Relaxed structures: P-4m2 HgCdTe2(001) [zincblende (100)] on P2/c MgWO4(11-1)

4 cells of HgCdTe2(001) on 2 of MgWO4(11-1), with [1-10] along [101]; the film is strained by +4.0% and +0.5% in the plane and −3.4% along its normal. The learned potential PET-MAD placed the film on the substrate, for up to three pairs of terminations. DFT then relaxed up to 6 Å on each side of the interface, with the rest of the substrate held and the rest of the film rigid, and the same atoms of each slab alone.

The interface (16 Cd, 16 Hg, 28 Mg, 112 O, 32 Te and 28 W atoms), relaxed in r2SCAN+rVV10:
232
Lattice="6.7404 0 0 -0.3543 13.1814 0 0 0 60.48" pbc="T T F"
O 6.048 5.071 7.92
O 3.494 5.182 7.938
O 2.5 11.661 7.92
O -0.053 11.772 7.938
O 5.245 0.615 8.167
O 1.698 7.206 8.167
Mg 3.321 0.493 8.7
O 1.34 1.026 8.726
O 3.658 2.734 8.694
Mg 6.514 7.084 8.7
O 4.533 7.616 8.726
O 0.111 9.324 8.694
W 5.015 4.012 8.925
W 1.467 10.602 8.925
W 3.065 6.537 9.02
W 6.258 13.128 9.02
Mg 1.688 3.04 9.277
Mg 4.881 9.631 9.277
O 6.362 3.006 9.606
O 2.814 9.597 9.606
O 1.801 4.996 9.892
O 4.994 11.587 9.892
O 4.561 5.107 10.263
O 1.014 11.698 10.263
O 3.582 0.327 10.733
O 0.035 6.917 10.733
O 6.269 0.431 10.876
O 2.722 7.022 10.876
O 1.852 2.356 11.186
O 5.045 8.946 11.186
Mg 6.566 2.302 11.618
Mg 3.018 8.893 11.618
W 1.45 5.566 11.664
W 4.643 12.157 11.664
O 4.554 2.744 11.805
O 1.007 9.335 11.805
O 0.089 4.425 11.941
O 3.282 11.015 11.941
W 3.21 1.598 12.088
W 6.403 8.189 12.088
Mg 4.818 4.832 12.212
Mg 1.271 11.423 12.212
O 2.783 4.796 12.573
O 5.976 11.387 12.573
O 1.838 0.156 12.848
O 5.031 6.747 12.848
O 4.546 0.265 13.004
O 0.999 6.855 13.004
O 0.066 2.059 13.67
O 3.259 8.65 13.67
O 2.771 2.172 13.858
O 5.963 8.763 13.858
O 5.022 4.12 14.118
O 1.475 10.711 14.118
W 1.418 0.711 14.607
Mg 3.015 4.068 14.57
W 4.611 7.302 14.607
Mg 6.208 10.659 14.57
O 1.007 4.491 14.736
O 4.2 11.082 14.736
O 3.249 6.165 14.868
O -0.299 12.756 14.868
W 6.385 3.355 14.998
Mg 1.241 6.589 15.035
W 2.838 9.945 14.998
Mg 4.434 13.179 15.035
O 5.974 6.536 15.486
O 2.427 13.127 15.486
O 5.033 1.894 15.747
O 1.485 8.484 15.747
O 0.997 2.007 15.935
O 4.19 8.597 15.935
O 3.259 3.804 16.577
O 6.452 10.395 16.577
O 5.963 3.918 16.766
O 2.416 10.508 16.766
O 1.475 5.865 17.026
O 4.668 12.456 17.026
W 4.611 2.456 17.515
Mg 6.208 5.813 17.478
W 1.064 9.047 17.515
Mg 2.66 12.404 17.478
O 4.2 6.236 17.644
O 0.653 12.827 17.644
O 3.249 1.32 17.776
O 6.442 7.91 17.776
Mg 1.241 1.743 17.943
W 2.838 5.1 17.906
Mg 4.434 8.334 17.943
W 6.031 11.691 17.906
O 5.974 1.691 18.394
O 2.427 8.281 18.394
O 1.485 3.639 18.654
O 4.679 10.229 18.654
O 4.19 3.752 18.843
O 0.642 10.342 18.843
O 6.452 5.55 19.485
O 2.905 12.14 19.485
O 2.416 5.663 19.674
O 5.609 12.253 19.674
O 1.475 1.02 19.934
O 4.668 7.611 19.934
Mg 6.208 0.968 20.386
W 1.064 4.202 20.422
Mg 2.66 7.558 20.386
W 4.257 10.792 20.422
O 4.2 1.391 20.552
O 0.653 7.981 20.552
O 6.442 3.065 20.684
O 2.894 9.656 20.684
W 2.838 0.254 20.814
W 6.031 6.845 20.814
Mg 4.434 3.488 20.851
Mg 0.887 10.079 20.851
O 2.427 3.436 21.302
O 5.62 10.027 21.302
O 4.678 5.384 21.562
O 1.131 11.975 21.562
O 0.642 5.497 21.751
O 3.836 12.088 21.751
O 6.457 0.701 22.4
O 2.9 7.282 22.427
O 2.427 0.821 22.573
O 5.606 7.399 22.58
O 4.665 2.774 22.84
O 1.123 9.341 22.868
Mg 2.63 2.728 23.229
W 4.223 5.954 23.323
Mg 5.851 9.282 23.318
W 0.742 12.544 23.34
O 0.626 3.142 23.49
O 3.835 9.699 23.462
O 2.878 4.809 23.614
O 6.142 11.389 23.62
W 6.003 1.981 23.716
Mg 0.867 5.25 23.799
W 2.469 8.591 23.779
Mg 4.132 11.849 23.754
O 5.585 5.201 24.24
O 2.113 11.79 24.203
O 4.748 0.55 24.495
O 1.094 7.14 24.534
O 0.706 0.654 24.657
O 3.811 7.199 24.708
O 2.899 2.476 25.195
O 6.002 9.007 25.332
O 5.65 2.559 25.51
O 2.102 9.181 25.527
O 4.384 11.153 25.677
O 1.088 4.486 25.903
Mg 5.768 4.474 26.143
Mg 2.396 11.123 26.135
W 0.665 7.657 26.332
W 4.452 1.056 26.363
W 2.414 3.472 26.597
W 5.777 10.416 26.585
O 0.451 11.564 26.595
O 2.67 13.129 26.619
Mg 1.029 0.439 26.666
O 3.806 4.752 26.711
O 6.019 6.517 26.688
Mg 3.962 6.722 26.702
O 5.817 0.323 27.161
O 2.065 6.989 27.164
O 1.381 2.271 27.464
O 3.982 2.357 27.522
O 0.34 9.03 27.492
O 4.913 10.247 28.083
Hg -0.025 2.542 29.949
Te 1.815 4.47 29.986
Te 4.652 7.272 30.035
Hg 6.492 9.203 30.005
Te 1.645 11.068 30.142
Te 4.886 0.674 30.316
Cd -0.103 5.915 31.641
Cd 3.367 2.656 31.688
Cd 3.163 9.172 31.651
Cd -0.231 12.459 31.832
Te 5.036 4.264 33.314
Te 1.526 7.537 33.306
Te 4.811 10.773 33.343
Te 1.747 1.007 33.356
Hg -0.008 2.592 34.876
Hg 3.274 5.888 34.876
Hg -0.185 9.183 34.876
Hg 3.096 12.478 34.876
Te 5.09 0.946 36.498
Te 1.631 4.241 36.498
Te 4.913 7.536 36.498
Te 1.454 10.832 36.498
Cd 3.359 2.592 38.04
Cd -0.1 5.888 38.04
Cd 3.182 9.183 38.04
Cd -0.277 12.478 38.04
Te 1.72 0.944 39.652
Te 5.002 4.239 39.652
Te 1.543 7.535 39.652
Te 4.825 10.83 39.652
Hg -0.008 2.592 41.209
Hg 3.274 5.888 41.209
Hg -0.185 9.183 41.209
Hg 3.096 12.478 41.209
Te 5.09 0.946 42.832
Te 1.631 4.241 42.832
Te 4.913 7.536 42.832
Te 1.454 10.832 42.832
Cd 3.359 2.592 44.373
Cd -0.1 5.888 44.373
Cd 3.182 9.183 44.373
Cd -0.277 12.478 44.373
Te 1.72 0.944 45.986
Te 5.002 4.239 45.986
Te 1.543 7.535 45.986
Te 4.825 10.83 45.986
Hg -0.008 2.592 47.542
Hg 3.274 5.888 47.542
Hg -0.185 9.183 47.542
Hg 3.096 12.478 47.542
Te 5.092 0.933 49.175
Te 1.638 4.245 49.175
Te 4.915 7.524 49.175
Te 1.461 10.836 49.175
Cd 3.368 2.592 50.712
Cd -0.095 5.884 50.728
Cd 3.191 9.183 50.712
Cd -0.272 12.474 50.728
Te 1.549 1.122 52.399
Te 5.178 4.059 52.407
Te 1.372 7.712 52.399
Te 5.001 10.65 52.407
Hg 3.272 5.884 52.491
Hg 3.095 12.475 52.491

The strained slab of P-4m2 HgCdTe2(001) [zincblende (100)] alone (16 Cd, 16 Hg and 32 Te atoms), relaxed in r2SCAN+rVV10:
64
Lattice="6.7404 0 0 -0.3543 13.1814 0 0 0 35.84" pbc="T T F"
Hg 0.016 2.626 6.663
Hg -0.161 9.216 6.662
Te 4.907 0.756 6.777
Te 1.865 4.496 6.779
Te 4.729 7.347 6.777
Te 1.688 11.086 6.78
Cd 3.383 2.623 8.384
Cd -0.076 5.919 8.396
Cd 3.206 9.213 8.385
Cd -0.253 12.509 8.396
Te 1.737 0.984 10.017
Te 5.036 4.255 10.017
Te 1.56 7.575 10.017
Te 4.859 10.845 10.017
Hg 0.015 2.616 11.566
Hg 3.297 5.912 11.566
Hg -0.162 9.207 11.566
Hg 3.12 12.502 11.566
Te 5.113 0.97 13.189
Te 1.655 4.265 13.189
Te 4.936 7.56 13.189
Te 1.477 10.856 13.189
Cd 3.382 2.616 14.73
Cd -0.077 5.912 14.73
Cd 3.205 9.207 14.73
Cd -0.254 12.502 14.73
Te 1.744 0.968 16.343
Te 5.025 4.263 16.343
Te 1.566 7.559 16.343
Te 4.848 10.854 16.343
Hg 0.015 2.616 17.899
Hg 3.297 5.912 17.899
Hg -0.162 9.207 17.899
Hg 3.12 12.502 17.899
Te 5.113 0.97 19.522
Te 1.655 4.265 19.522
Te 4.936 7.56 19.522
Te 1.477 10.856 19.522
Cd 3.382 2.616 21.064
Cd -0.077 5.912 21.064
Cd 3.205 9.207 21.064
Cd -0.254 12.502 21.064
Te 1.744 0.968 22.676
Te 5.025 4.263 22.676
Te 1.566 7.559 22.676
Te 4.848 10.854 22.676
Hg 0.015 2.616 24.233
Hg 3.297 5.912 24.233
Hg -0.162 9.207 24.233
Hg 3.12 12.502 24.233
Te 5.115 0.957 25.865
Te 1.661 4.269 25.866
Te 4.938 7.548 25.865
Te 1.484 10.86 25.866
Cd 3.391 2.616 27.402
Cd -0.072 5.907 27.419
Cd 3.214 9.207 27.402
Cd -0.249 12.498 27.419
Te 1.572 1.145 29.09
Te 5.201 4.083 29.098
Te 1.395 7.736 29.09
Te 5.024 10.674 29.098
Hg 3.295 5.908 29.182
Hg 3.118 12.499 29.182
